Relaxed point defects in NaLi5Ga8Sb2Te12 (P1)

Each is one defect in a periodic cell, named by the atoms that it adds and removes. Nearby atoms may have rearranged, and its site needn't be the most stable one. Unless it was free, the lattice is the bulk crystal's, which may come from another functional.

Sb in place of one Na atom (Ga16Li10NaSb5Te24, charge -3, atomic moments summing to 0.5 μB), loosely relaxed in r2SCAN:
56
Lattice="0.0169 -7.1636 9.125 6.8618 -9.4034 -0.0267 12.8755 9.3824 0.0464" pbc="T T T"
Ga 7.092 -9.184 0.094
Te 6.179 2.478 0.257
Te 15.785 3.103 0.391
Li 15.85 -1.852 0.53
Li 5.818 -1.807 0.651
Sb 13.078 -4.071 1.015
Sb 11.864 1.566 1.191
Sb 8.891 -7.651 1.31
Na 2.021 -3.638 1.28
Te 8.05 -0.627 1.674
Te 17.908 -0.446 1.733
Ga 10.756 3.881 1.992
Ga 7.782 -5.018 2.386
Te 10.745 -4.475 2.46
Li 16.795 1.888 2.59
Te 4.076 -2.148 2.732
Te 14.141 -1.848 2.689
Li 7.057 1.636 2.787
Te 12.645 5.295 3.219
Ga 9.846 -9.237 3.268
Ga 9.013 -2.551 3.519
Ga 12.714 0.291 3.455
Ga 5.876 -11.051 3.847
Te 15.69 -5.848 3.758
Te 5.553 -5.833 3.915
Te 14.773 1.684 4.428
Te 11.802 -7.918 4.471
Ga 14.936 -3.465 4.654
Ga 5.044 -3.455 4.865
Te 10.666 -0.395 4.852
Te 7.822 -9.669 4.991
Li 11.099 -5.379 4.998
Li 1.013 -5.3 5.333
Sb 7.09 -2.004 5.746
Sb 16.847 -2.041 5.787
Li 6.821 -7.212 5.864
Li 9.907 2.064 5.89
Te 12.939 -3.903 6.335
Te 3 -3.813 6.516
Ga 15.674 0.295 6.49
Ga 12.615 -9.258 6.622
Te 9.084 -5.856 6.829
Te 18.778 -5.842 7.146
Li 11.776 -1.504 7.053
Li 8.765 -10.854 7.332
Te 4.723 -7.755 7.602
Te 14.617 -7.685 7.595
Ga 7.946 -3.648 7.655
Ga 4.929 -12.882 7.813
Te 13.711 0.061 8.213
Ga 3.811 -5.403 8.437
Ga 13.799 -5.323 8.39
Te 10.773 -9.331 8.459
Te 9.816 -2.144 8.943
Te 6.68 -11.42 9.021
Ga 9.888 -6.985 9.121

Sb in place of one Li atom (Ga16Li9Na2Sb5Te24, charge +2), relaxed in r2SCAN:
56
Lattice="0.0169 -7.1636 9.125 6.8618 -9.4034 -0.0267 12.8755 9.3824 0.0464" pbc="T T T"
Ga 6.969 -9.314 -0.002
Ga 10.092 0.063 0.168
Te 5.943 3.059 0.384
Te 15.891 3.077 0.453
Li 5.927 -1.87 0.59
Li 15.808 -1.869 0.65
Sb 8.916 -7.891 1.138
Na 11.98 -3.686 1.224
Na 2.058 -3.686 1.326
Sb 11.982 1.535 1.268
Te 8.026 -0.477 1.714
Te 17.882 -0.463 1.723
Ga 7.647 -5.64 1.912
Ga 10.785 3.856 2.045
Li 7.061 1.928 2.536
Te 4.175 -2.123 2.637
Li 16.86 1.848 2.648
Te 13.992 -2.163 2.656
Te 9.57 -4.046 2.954
Ga 9.736 -9.349 3.241
Te 12.672 5.255 3.209
Ga 12.907 0.107 3.379
Te 5.835 -5.867 3.781
Te 15.724 -5.889 3.786
Ga 18.747 -1.734 3.825
Ga 8.886 -1.628 3.899
Te 11.837 -7.986 4.295
Te 14.8 1.59 4.42
Ga 15.092 -3.485 4.625
Ga 5.08 -3.504 4.687
Te 7.807 -9.745 4.958
Te 10.854 -0.321 5.012
Li 0.999 -5.411 5.247
Sb 10.893 -5.392 5.257
Li 6.827 -7.34 5.811
Sb 7.011 -2.048 5.796
Sb 16.926 -2.022 5.804
Li 9.933 2.129 5.896
Te 3.075 -3.985 6.315
Te 13.183 -3.856 6.49
Ga 15.704 0.29 6.517
Ga 12.764 -9.131 6.574
Li 8.803 -11.074 7.115
Te 18.809 -5.878 7.088
Te 8.78 -5.905 7.24
Li 11.822 -1.581 7.195
Te 4.796 -7.731 7.6
Te 14.708 -7.726 7.616
Ga 17.81 -3.583 7.83
Ga 7.923 -3.447 7.895
Te 10.715 -9.378 8.156
Te 13.763 -0.011 8.246
Ga 3.968 -5.363 8.342
Ga 13.93 -5.391 8.516
Te 6.794 -11.495 8.946
Te 9.851 -2.093 9.022

Sb in place of one Li atom (Ga16Li9Na2Sb5Te24, charge +4), loosely relaxed in r2SCAN:
56
Lattice="0.0169 -7.1636 9.125 6.8618 -9.4034 -0.0267 12.8755 9.3824 0.0464" pbc="T T T"
Ga 10.164 0.013 0.195
Te 6.165 2.693 0.287
Te 15.72 3.223 0.283
Li 5.917 -1.837 0.526
Li 15.708 -1.825 0.729
Sb 8.844 -7.85 1.03
Na 12.06 -4.049 1.103
Sb 11.967 1.54 1.321
Na 2.443 -3.506 1.573
Te 8.133 -0.65 1.738
Te 17.81 -0.376 1.691
Ga 7.631 -5.614 1.905
Ga 10.833 3.897 2.056
Li 16.707 1.948 2.518
Te 13.811 -2.236 2.636
Li 7.14 1.769 2.634
Te 4.499 -1.643 2.895
Te 9.722 -4.112 3.136
Te 12.736 5.344 3.122
Ga 9.405 -9.266 3.177
Ga 12.893 0.085 3.408
Te 5.733 -5.778 3.687
Ga 18.614 -1.728 3.769
Te 8.881 3.499 3.785
Ga 9.02 -1.609 3.996
Te 11.7 -8.116 4.253
Te 14.788 1.543 4.433
Ga 15.011 -3.524 4.551
Ga 5.139 -3.469 4.784
Te 7.642 -9.721 4.977
Te 10.901 -0.251 5.114
Li 1.001 -5.39 5.172
Sb 10.958 -5.51 5.271
Li 6.776 -7.224 5.733
Sb 16.848 -2.083 5.777
Sb 7.088 -2.029 5.833
Li 9.899 2.178 5.9
Te 3.08 -3.938 6.312
Te 13.006 -3.938 6.437
Ga 15.667 0.232 6.524
Ga 12.756 -9.161 6.613
Te 18.818 -5.895 7.028
Li 8.76 -11.026 7.096
Te 8.906 -5.813 7.178
Li 11.877 -1.533 7.282
Te 4.783 -7.768 7.525
Te 14.689 -7.724 7.597
Ga 17.796 -3.631 7.792
Ga 8.043 -3.347 7.918
Te 10.739 -9.443 8.208
Ga 3.979 -5.414 8.269
Te 13.877 -0.073 8.409
Ga 13.828 -5.46 8.531
Te 6.755 -11.477 8.935
Ga 0.058 -7.127 9.093
Te 9.895 -1.993 9.087

Sb in place of one Li atom (Ga16Li9Na2Sb5Te24, charge -2), loosely relaxed in r2SCAN:
56
Lattice="0.0169 -7.1636 9.125 6.8618 -9.4034 -0.0267 12.8755 9.3824 0.0464" pbc="T T T"
Ga 6.956 -9.241 0.029
Ga 10.119 0.01 0.013
Te 5.887 3.023 0.251
Te 15.861 3.144 0.549
Li 5.856 -1.943 0.579
Li 15.79 -2.175 1.076
Sb 8.932 -7.938 1.241
Na 11.999 -3.671 1.191
Sb 12.034 1.376 1.285
Na 2.156 -3.548 1.505
Te 8.14 -0.772 1.579
Ga 11.019 3.817 1.656
Te 17.85 -0.513 1.786
Ga 7.816 -5.61 1.957
Li 7.13 1.595 2.19
Te 8.625 3.82 2.522
Li 3.984 -7.542 2.666
Te 4.241 -1.887 2.733
Te 13.875 -2.329 3.026
Te 9.797 -4.274 3.149
Te 12.649 5.199 3.215
Ga 12.815 -0.005 3.508
Ga 10.134 -8.845 3.686
Te 5.889 -5.839 3.776
Ga 8.999 -1.856 3.834
Ga 18.694 -1.771 3.923
Te 14.747 1.519 4.488
Te 12.721 -7.444 4.555
Ga 5.092 -3.452 4.623
Te 7.738 -9.74 4.944
Te 10.647 -0.16 4.979
Sb 15.515 -6.336 5.182
Ga 14.772 -3.775 5.214
Li 11.016 -5.446 5.366
Li 13.723 3.876 5.369
Sb 7.082 -2.092 5.753
Li 6.838 -7.339 5.876
Sb 16.802 -2.142 5.876
Te 3.015 -4.005 6.199
Ga 13.069 -9.072 6.59
Ga 15.7 0.216 6.592
Te 12.732 -3.885 6.841
Li 8.806 -11.049 7.042
Li 11.871 -1.362 7.014
Te 8.959 -5.951 7.087
Te 18.581 -5.984 7.124
Te 4.745 -7.706 7.609
Ga 7.986 -3.599 7.773
Ga 17.818 -3.601 7.904
Te 10.865 -9.414 7.979
Te 14.875 -7.831 8.042
Ga 3.809 -5.335 8.318
Te 13.758 0.001 8.355
Ga 13.925 -5.425 8.607
Te 9.917 -2.03 8.719
Te 6.86 -11.527 8.961

Sb in place of one Li atom (Ga16Li9Na2Sb5Te24, charge -4), loosely relaxed in r2SCAN:
56
Lattice="0.0169 -7.1636 9.125 6.8618 -9.4034 -0.0267 12.8755 9.3824 0.0464" pbc="T T T"
Ga 9.882 -0.141 0.105
Ga 0.363 -0.148 0.268
Li 15.768 -1.8 0.388
Te 5.951 3.096 0.407
Li 5.809 -1.843 0.554
Te 15.7 2.97 0.557
Sb 11.921 1.347 1.013
Sb 9.025 -7.893 1.312
Na 1.967 -3.793 1.529
Na 12.096 -3.62 1.51
Te 17.885 -0.475 1.632
Te 7.912 -0.638 1.785
Ga 10.656 3.642 1.763
Ga 7.709 -5.571 1.946
Li 6.699 1.572 2.609
Te 4.118 -2.134 2.66
Te 14.275 -2.059 2.712
Li 16.809 1.783 2.704
Te 9.699 -4.298 3.211
Ga 12.869 0.051 3.191
Te 8.547 3.385 3.21
Te 12.376 5.204 3.174
Ga 10.009 -9.213 3.452
Te 5.816 -5.915 3.795
Ga 18.624 -1.685 3.822
Ga 8.925 -1.87 3.89
Te 14.604 1.741 4.328
Te 11.874 -7.947 4.711
Ga 5.158 -3.496 4.687
Te 10.802 -0.269 4.83
Te 7.832 -9.72 4.851
Ga 15.539 -3.518 4.979
Li 0.914 -5.275 5.17
Li 10.958 -5.49 5.372
Sb 17.06 -5.786 5.724
Sb 7.046 -2.078 5.827
Li 6.81 -7.365 5.892
Sb 17.253 -1.568 6.092
Te 13.091 -3.951 6.258
Te 3.064 -3.902 6.266
Ga 15.559 0.399 6.389
Li 11.845 -1.645 6.957
Li 8.525 -11.081 7.113
Ga 12.843 -9.141 7.082
Te 8.896 -6.013 7.125
Te 15.147 -7.49 7.177
Te 4.647 -7.587 7.605
Te 19.509 -5.665 7.561
Ga 17.535 -3.757 7.785
Ga 7.933 -3.658 7.775
Ga 13.884 -5.425 8.263
Te 13.807 -0.204 8.281
Te 10.442 -9.691 8.39
Ga 3.906 -5.222 8.395
Te 9.849 -2.131 8.796
Te 6.626 -11.481 9.056

Sb in place of one Li atom (Ga16Li9Na2Sb5Te24, charge +3, atomic moments summing to 0.6 μB), loosely relaxed in r2SCAN:
56
Lattice="0.0169 -7.1636 9.125 6.8618 -9.4034 -0.0267 12.8755 9.3824 0.0464" pbc="T T T"
Ga 0.081 0.047 0.003
Ga 10.135 0.027 0.19
Te 6.046 2.855 0.332
Te 15.832 3.143 0.386
Li 5.925 -1.857 0.515
Li 15.742 -1.876 0.706
Sb 8.878 -7.873 1.091
Na 12.026 -3.908 1.164
Sb 11.976 1.53 1.303
Na 2.319 -3.575 1.481
Te 8.056 -0.531 1.709
Te 17.841 -0.437 1.704
Ga 7.609 -5.634 1.882
Ga 10.816 3.878 2.047
Li 7.077 1.862 2.616
Li 16.786 1.874 2.608
Te 13.883 -2.219 2.663
Te 4.365 -1.857 2.748
Te 9.588 -4.068 2.965
Te 12.72 5.302 3.142
Ga 9.609 -9.267 3.238
Ga 12.883 0.084 3.405
Te 5.771 -5.819 3.725
Ga 18.694 -1.734 3.791
Te 8.885 3.503 3.805
Ga 8.915 -1.625 3.922
Te 11.739 -7.897 4.353
Te 14.779 1.552 4.436
Ga 15.065 -3.51 4.595
Ga 5.086 -3.477 4.719
Te 7.73 -9.72 4.963
Te 10.85 -0.313 5.055
Li 0.992 -5.401 5.197
Sb 10.917 -5.34 5.26
Li 6.802 -7.274 5.75
Sb 16.902 -2.057 5.792
Sb 7.029 -2.04 5.804
Li 9.918 2.135 5.901
Te 3.062 -3.96 6.302
Te 13.149 -3.889 6.515
Ga 15.686 0.251 6.524
Ga 12.759 -9.13 6.602
Li 8.791 -11.04 7.092
Te 18.822 -5.908 7.057
Te 8.877 -5.883 7.186
Li 11.843 -1.548 7.248
Te 4.784 -7.739 7.544
Te 14.714 -7.737 7.624
Ga 17.811 -3.626 7.801
Ga 7.976 -3.425 7.884
Te 10.737 -9.425 8.199
Ga 3.954 -5.388 8.297
Te 13.835 -0.065 8.345
Ga 13.903 -5.446 8.559
Te 6.774 -11.489 8.912
Te 9.86 -2.068 9.047

Sb in place of one Li atom (Ga16Li9Na2Sb5Te24, charge +1, atomic moments summing to 0.5 μB), relaxed in r2SCAN:
56
Lattice="0.0169 -7.1636 9.125 6.8618 -9.4034 -0.0267 12.8755 9.3824 0.0464" pbc="T T T"
Ga 6.985 -9.321 0.013
Ga 10.023 0.147 0.047
Te 5.979 3.076 0.301
Te 15.906 3.025 0.485
Li 5.904 -1.861 0.621
Li 15.752 -1.879 0.724
Sb 8.91 -7.883 1.171
Na 11.929 -3.764 1.322
Na 2.013 -3.731 1.252
Sb 11.931 1.513 1.298
Te 7.965 -0.338 1.638
Te 17.9 -0.506 1.741
Ga 7.573 -5.647 1.944
Ga 10.776 3.857 2.074
Li 7.038 2.033 2.527
Te 4.095 -2.186 2.628
Te 13.934 -2.188 2.723
Li 16.871 1.796 2.683
Te 9.401 -3.965 2.862
Te 12.693 5.249 3.225
Ga 9.757 -9.358 3.268
Ga 12.844 0.093 3.409
Te 5.795 -5.905 3.846
Ga 8.767 -1.566 3.804
Te 15.728 -5.878 3.851
Ga 18.79 -1.736 3.861
Te 11.93 -8.126 4.29
Te 14.779 1.566 4.415
Sb 11.507 -5.271 4.593
Ga 5.061 -3.508 4.698
Ga 15.072 -3.474 4.707
Te 7.812 -9.7 4.994
Te 10.772 -0.355 5.007
Li 1 -5.431 5.26
Sb 7.009 -2.058 5.794
Sb 16.944 -2.02 5.814
Li 6.975 -7.216 5.929
Li 9.907 2.088 5.946
Te 3.044 -3.969 6.335
Ga 15.732 0.299 6.514
Ga 12.726 -9.181 6.628
Te 13.186 -3.851 6.579
Te 9.13 -5.792 7.003
Te 18.803 -5.899 7.099
Li 8.803 -11.04 7.161
Li 11.737 -1.599 7.219
Te 4.799 -7.705 7.61
Te 14.682 -7.755 7.666
Ga 8.009 -3.559 7.803
Ga 17.79 -3.599 7.833
Te 13.747 -0.008 8.199
Te 10.713 -9.383 8.252
Ga 3.957 -5.341 8.363
Ga 13.907 -5.428 8.585
Te 6.743 -11.514 8.959
Te 9.794 -2.086 9.08

Sb in place of one Li atom (Ga16Li9Na2Sb5Te24, charge -1, atomic moments summing to 0.5 μB), loosely relaxed in r2SCAN:
56
Lattice="0.0169 -7.1636 9.125 6.8618 -9.4034 -0.0267 12.8755 9.3824 0.0464" pbc="T T T"
Ga 7.02 -9.291 0.078
Ga 10.034 0.056 0.075
Te 5.961 3.021 0.362
Te 15.823 3.057 0.452
Li 5.944 -1.932 0.575
Li 15.799 -2.046 0.881
Sb 8.985 -7.878 1.208
Sb 11.959 1.471 1.257
Na 2.038 -3.728 1.439
Na 12.156 -3.658 1.372
Te 8.045 -0.591 1.693
Ga 10.919 3.88 1.699
Te 17.896 -0.498 1.783
Ga 7.843 -5.558 2.008
Te 4.182 -2.131 2.64
Li 7.068 1.735 2.597
Li 16.833 1.846 2.672
Te 8.55 3.991 2.713
Te 14.057 -2.123 2.986
Te 9.782 -4.172 3.157
Ga 9.929 -9.263 3.344
Te 12.61 5.188 3.266
Ga 12.88 0.105 3.424
Te 5.885 -5.874 3.76
Ga 8.979 -1.762 3.854
Ga 18.742 -1.766 3.897
Te 11.908 -7.828 4.419
Te 14.777 1.64 4.49
Ga 5.123 -3.51 4.677
Te 7.851 -9.743 4.96
Te 10.747 -0.161 4.952
Ga 15.072 -3.903 5.179
Sb 15.864 -6.454 5.313
Li 10.896 -5.465 5.305
Li 0.892 -5.436 5.381
Sb 7.058 -2.076 5.78
Li 6.894 -7.31 5.855
Sb 16.897 -2.077 5.879
Te 3.066 -3.998 6.28
Ga 12.777 -9.142 6.544
Te 12.804 -3.957 6.526
Ga 15.727 0.281 6.542
Li 11.968 -1.442 6.957
Li 8.872 -11.046 7.125
Te 8.938 -5.925 7.111
Te 18.678 -5.985 7.192
Te 4.816 -7.726 7.601
Ga 7.986 -3.574 7.819
Te 14.641 -7.777 7.856
Ga 17.834 -3.595 7.903
Te 10.8 -9.453 8.24
Ga 3.969 -5.342 8.338
Te 13.816 -0.011 8.324
Ga 13.786 -5.352 8.495
Te 9.966 -2.023 8.694
Te 6.885 -11.553 8.978

Sb in place of one Li atom (Ga16Li9Na2Sb5Te24, charge -3, atomic moments summing to 0.5 μB), relaxed in r2SCAN:
56
Lattice="0.0169 -7.1636 9.125 6.8618 -9.4034 -0.0267 12.8755 9.3824 0.0464" pbc="T T T"
Ga 9.897 -0.103 0.122
Ga 0.332 -0.118 0.26
Li 15.755 -1.84 0.413
Te 5.964 3.085 0.417
Te 15.753 2.976 0.467
Li 5.822 -1.799 0.622
Sb 11.952 1.347 1.058
Sb 9.011 -7.898 1.311
Na 2.03 -3.789 1.422
Na 12.057 -3.634 1.465
Te 17.872 -0.502 1.645
Te 7.93 -0.572 1.812
Ga 10.739 3.684 1.784
Ga 7.73 -5.557 1.95
Li 6.706 1.633 2.646
Li 16.834 1.809 2.643
Te 4.104 -2.139 2.683
Te 14.227 -2.128 2.733
Te 12.493 5.211 3.143
Te 9.692 -4.263 3.204
Ga 12.884 0.025 3.24
Te 8.598 3.465 3.251
Ga 9.949 -9.241 3.457
Te 5.827 -5.904 3.766
Ga 18.634 -1.729 3.82
Ga 8.934 -1.831 3.901
Te 14.667 1.706 4.321
Te 11.817 -7.947 4.683
Ga 5.178 -3.494 4.696
Te 7.767 -9.75 4.897
Te 10.803 -0.23 4.856
Ga 15.295 -3.69 4.984
Li 0.955 -5.313 5.152
Li 10.89 -5.509 5.342
Sb 17.058 -5.792 5.796
Sb 7.053 -2.062 5.837
Li 6.836 -7.334 5.864
Sb 16.971 -1.77 5.91
Te 12.973 -3.989 6.31
Te 3.095 -3.94 6.276
Ga 15.633 0.439 6.414
Ga 12.783 -9.137 7.013
Li 11.843 -1.594 6.965
Li 8.574 -11.119 7.111
Te 8.895 -6.001 7.139
Te 15.085 -7.562 7.172
Te 6.635 -14.983 7.505
Te 4.719 -7.625 7.602
Ga 7.944 -3.645 7.788
Ga 17.673 -3.613 7.841
Te 13.818 -0.147 8.237
Ga 13.89 -5.477 8.278
Te 10.444 -9.651 8.379
Ga 3.934 -5.257 8.405
Te 9.868 -2.134 8.815
Te 6.673 -11.411 9.062

Sb in place of one Ga atom (Ga15Li10Na2Sb5Te24, charge +2), relaxed in r2SCAN:
56
Lattice="0.0169 -7.1636 9.125 6.8618 -9.4034 -0.0267 12.8755 9.3824 0.0464" pbc="T T T"
Ga 7.03 -9.125 0.068
Ga 10.011 0.067 0.064
Te 6.005 3.001 0.369
Te 15.827 3.105 0.405
Li 15.769 -1.906 0.585
Li 5.939 -1.889 0.679
Sb 8.971 -7.788 1.238
Sb 11.953 1.524 1.212
Na 11.952 -3.78 1.314
Na 1.919 -3.784 1.534
Te 8.031 -0.474 1.721
Te 17.888 -0.483 1.652
Ga 7.775 -5.478 2.025
Ga 10.671 3.788 1.999
Li 4.029 -7.494 2.533
Te 14.031 -2.163 2.639
Te 4.093 -2.143 2.621
Li 6.927 1.8 2.602
Te 9.687 -4.117 3.191
Ga 9.93 -9.253 3.312
Ga 12.795 0.038 3.311
Te 12.46 5.23 3.382
Ga 6.026 -10.985 3.691
Te 5.831 -5.832 3.755
Ga 8.891 -1.714 3.847
Te 8.776 3.432 3.785
Te 11.803 -7.791 4.402
Te 14.759 1.569 4.368
Ga 14.936 -3.601 4.636
Ga 5.13 -3.452 4.663
Te 7.875 -9.665 4.945
Te 10.823 -0.311 5.004
Li 1.039 -5.39 5.317
Li 10.906 -5.389 5.28
Sb 17.073 -2.301 5.665
Li 6.945 -7.223 5.795
Sb 7.036 -2.022 5.794
Li 9.887 2.119 5.905
Te 3.089 -3.935 6.287
Te 12.992 -3.953 6.361
Ga 12.713 -9.102 6.5
Sb 15.749 0.162 6.574
Li 8.841 -11.015 7.117
Te 8.978 -5.883 7.092
Te 18.818 -5.884 7.116
Li 11.798 -1.652 7.149
Te 14.676 -7.724 7.618
Te 4.858 -7.619 7.655
Ga 7.957 -3.58 7.798
Ga 5.01 -12.972 7.904
Te 10.77 -9.418 8.222
Ga 13.865 -5.362 8.388
Ga 3.912 -5.199 8.393
Te 13.674 0.038 8.423
Te 6.858 -11.462 8.97
Te 9.814 -2.116 8.996

Na in place of one Te atom (Ga16Li10Na3Sb4Te23, charge +1), relaxed in r2SCAN:
56
Lattice="0.0169 -7.1636 9.125 6.8618 -9.4034 -0.0267 12.8755 9.3824 0.0464" pbc="T T T"
Ga 6.796 -8.809 0.042
Te 6.805 -4.403 -0.009
Ga 9.945 0.076 0.14
Te 5.939 3.127 0.432
Te 15.832 3.211 0.426
Li 15.814 -1.894 0.696
Li 5.85 -1.942 0.801
Na 14.662 5.996 0.903
Sb 11.935 1.492 1.248
Sb 8.935 -7.798 1.291
Na 11.89 -3.676 1.452
Te 17.856 -0.403 1.741
Te 7.963 -0.438 1.836
Ga 10.846 3.848 2.017
Ga 7.803 -5.493 2.143
Li 16.787 1.891 2.609
Li 7.001 2 2.641
Te 3.936 -2.312 2.743
Te 14.068 -2.179 2.75
Te 12.724 5.302 3.216
Ga 12.924 0.093 3.33
Ga 9.798 -9.353 3.376
Te 9.678 -4.137 3.36
Te 15.841 -5.79 3.849
Li 2.535 -4.975 3.755
Ga 5.836 -11.048 3.889
Te 5.803 -5.854 3.873
Ga 8.894 -1.721 3.913
Te 11.795 -7.924 4.413
Te 14.78 1.634 4.439
Ga 5.112 -3.48 4.837
Ga 15.072 -3.428 4.852
Te 7.789 -9.689 5.042
Te 10.887 -0.361 5.02
Li 8.897 1.413 5.332
Li 10.941 -5.513 5.377
Na 12.199 3.172 5.616
Sb 7.034 -2.014 5.901
Li 6.838 -7.27 5.982
Sb 17.035 -2.131 6.028
Te 3.026 -4.047 6.392
Te 12.995 -3.995 6.397
Ga 12.645 -9.122 6.622
Ga 15.74 0.317 6.57
Li 8.762 -11.093 7.193
Te 8.931 -5.881 7.164
Li 11.86 -1.651 7.219
Te 14.629 -7.737 7.737
Te 4.784 -7.741 7.766
Ga 7.958 -3.571 7.911
Te 13.452 0.534 7.965
Ga 5.348 -13.622 8.221
Te 10.673 -9.43 8.303
Ga 3.96 -5.351 8.468
Ga 13.866 -5.323 8.478
Te 9.85 -2.102 9.041

Na in place of one Te atom (Ga16Li10Na3Sb4Te23, charge +3), relaxed in r2SCAN:
56
Lattice="0.0169 -7.1636 9.125 6.8618 -9.4034 -0.0267 12.8755 9.3824 0.0464" pbc="T T T"
Ga 9.973 0.094 0.14
Te 5.957 3.197 0.391
Te 15.828 3.093 0.504
Ga 7.336 -9.496 0.65
Li 15.886 -1.882 0.572
Li 5.914 -1.885 0.833
Na 14.389 5.768 1.002
Sb 11.963 1.509 1.238
Sb 9.109 -7.776 1.378
Na 11.952 -3.654 1.55
Te 17.965 -0.557 1.849
Te 7.995 -0.36 1.868
Ga 10.84 3.853 2.051
Ga 7.688 -5.572 2.166
Li 6.975 2.094 2.584
Li 4.022 -7.6 2.656
Te 3.912 -2.335 2.688
Te 14.179 -2.132 2.671
Te 9.615 -4.183 3.283
Ga 12.927 0.067 3.294
Ga 9.943 -9.361 3.451
Te 12.69 5.19 3.479
Li 2.584 -4.962 3.747
Te 5.751 -5.85 3.905
Te 15.856 -5.841 3.91
Ga 8.886 -1.769 3.883
Ga 5.991 -11.11 3.998
Te 14.701 1.727 4.405
Te 11.913 -7.948 4.491
Ga 14.98 -3.495 4.77
Ga 5.1 -3.425 4.824
Li 8.438 1.059 4.936
Te 10.885 -0.374 4.969
Te 7.869 -9.643 5.086
Li 10.922 -5.532 5.318
Na 11.784 2.776 5.511
Sb 16.804 -1.87 5.828
Sb 7.067 -2.02 5.907
Li 6.865 -7.235 5.984
Te 3.028 -4.038 6.373
Te 12.953 -3.97 6.361
Ga 2.852 -8.85 6.456
Ga 12.732 -9.129 6.72
Li 8.928 -11.031 7.153
Te 8.962 -5.898 7.156
Li 11.777 -1.684 7.175
Te 14.768 -7.68 7.627
Te 4.805 -7.717 7.762
Ga 8.005 -3.591 7.893
Te 13.481 0.459 7.928
Ga 4.667 -12.236 8.097
Te 10.762 -9.417 8.395
Ga 13.82 -5.353 8.389
Ga 4.029 -5.308 8.419
Te 6.922 -11.527 9.05
Te 9.874 -2.113 9.059

Na in place of one Te atom (Ga16Li10Na3Sb4Te23, charge -1), relaxed in r2SCAN:
56
Lattice="0.0169 -7.1636 9.125 6.8618 -9.4034 -0.0267 12.8755 9.3824 0.0464" pbc="T T T"
Ga 9.906 0.137 0.167
Te 15.886 3.136 0.356
Li 5.988 -1.829 0.513
Te 5.834 3.162 0.451
Li 15.606 -1.818 0.69
Sb 8.875 -7.832 1.055
Sb 11.902 1.591 1.227
Na 2.063 -3.632 1.316
Na 11.115 -3.789 1.487
Te 17.833 -0.429 1.639
Ga 8.312 -5.097 1.802
Te 8.106 -0.637 1.84
Ga 10.702 3.905 1.989
Li 6.954 1.77 2.54
Li 4.224 -7.346 2.552
Te 13.605 -2.241 2.557
Te 4.217 -2.107 2.591
Ga 9.807 -9.285 3.116
Te 12.625 5.281 3.159
Ga 12.824 0.163 3.375
Te 6.201 -5.663 3.609
Te 15.609 -5.853 3.705
Ga 18.69 -1.693 3.758
Ga 9.39 -2.122 3.857
Te 11.688 -7.764 4.312
Te 14.882 1.56 4.281
Na 9.986 -5.009 4.464
Ga 14.827 -3.474 4.56
Ga 5.242 -3.452 4.653
Te 7.801 -9.713 4.822
Te 10.829 -0.063 5.034
Li 1.065 -5.417 5.166
Li 6.885 -7.247 5.707
Sb 16.799 -2.054 5.677
Sb 7.167 -1.976 5.714
Li 9.84 2.303 5.894
Te 3.172 -3.978 6.229
Te 12.833 -3.982 6.301
Ga 12.732 -9.156 6.401
Ga 15.732 0.304 6.443
Li 11.539 -6.498 6.789
Li 8.84 -11.028 6.969
Te 18.831 -5.839 7.017
Li 11.774 -1.548 7.093
Te 8.792 -5.784 7.199
Te 4.85 -7.717 7.48
Te 14.592 -7.621 7.592
Ga 17.843 -3.507 7.727
Ga 7.805 -3.399 7.903
Te 10.721 -9.296 8.129
Te 13.783 -0.029 8.163
Ga 3.948 -5.382 8.33
Ga 13.833 -5.217 8.431
Te 6.822 -11.426 8.772
Te 9.772 -2.002 9.004
Ga 0.154 -7.078 9.089

Na in place of one Te atom (Ga16Li10Na3Sb4Te23, charge +2, atomic moments summing to 0.5 μB), relaxed in r2SCAN:
56
Lattice="0.0169 -7.1636 9.125 6.8618 -9.4034 -0.0267 12.8755 9.3824 0.0464" pbc="T T T"
Ga 9.96 0.087 0.131
Te 5.974 3.163 0.38
Te 15.826 3.125 0.517
Li 15.891 -1.906 0.665
Li 5.869 -1.852 0.835
Na 14.383 5.824 0.884
Ga 0.733 -0.56 1.025
Sb 11.944 1.498 1.242
Sb 9.039 -7.788 1.331
Na 11.893 -3.711 1.529
Te 17.955 -0.52 1.806
Te 7.989 -0.357 1.864
Ga 10.863 3.862 2.048
Ga 7.694 -5.584 2.143
Li 4.068 -7.579 2.638
Li 7.004 2.106 2.602
Te 3.889 -2.3 2.696
Te 14.094 -2.174 2.688
Te 9.589 -4.174 3.303
Ga 12.919 0.073 3.305
Ga 9.934 -9.279 3.402
Te 12.713 5.218 3.422
Li 2.618 -4.935 3.691
Ga 5.94 -11.08 3.92
Te 5.761 -5.816 3.904
Te 15.885 -5.83 3.922
Ga 8.89 -1.748 3.888
Te 14.739 1.713 4.353
Te 11.952 -7.944 4.506
Ga 14.983 -3.486 4.789
Ga 5.099 -3.391 4.808
Te 7.848 -9.64 5.037
Te 10.879 -0.366 4.991
Li 8.476 1.109 5.013
Li 10.923 -5.547 5.309
Na 11.882 2.787 5.557
Sb 16.803 -1.855 5.821
Sb 7.071 -2.01 5.91
Li 6.835 -7.256 5.983
Te 3.037 -4.024 6.363
Te 12.955 -4.006 6.374
Ga 2.778 -8.868 6.47
Ga 12.744 -9.126 6.732
Li 8.885 -11.027 7.12
Te 8.954 -5.906 7.142
Li 11.856 -1.674 7.189
Te 14.776 -7.701 7.695
Te 4.758 -7.72 7.752
Te 13.371 0.561 7.807
Ga 8.015 -3.588 7.887
Ga 4.665 -12.227 8.083
Te 10.746 -9.424 8.376
Ga 13.827 -5.362 8.419
Ga 3.987 -5.306 8.439
Te 9.898 -2.116 9.044
Te 6.899 -11.482 9.059
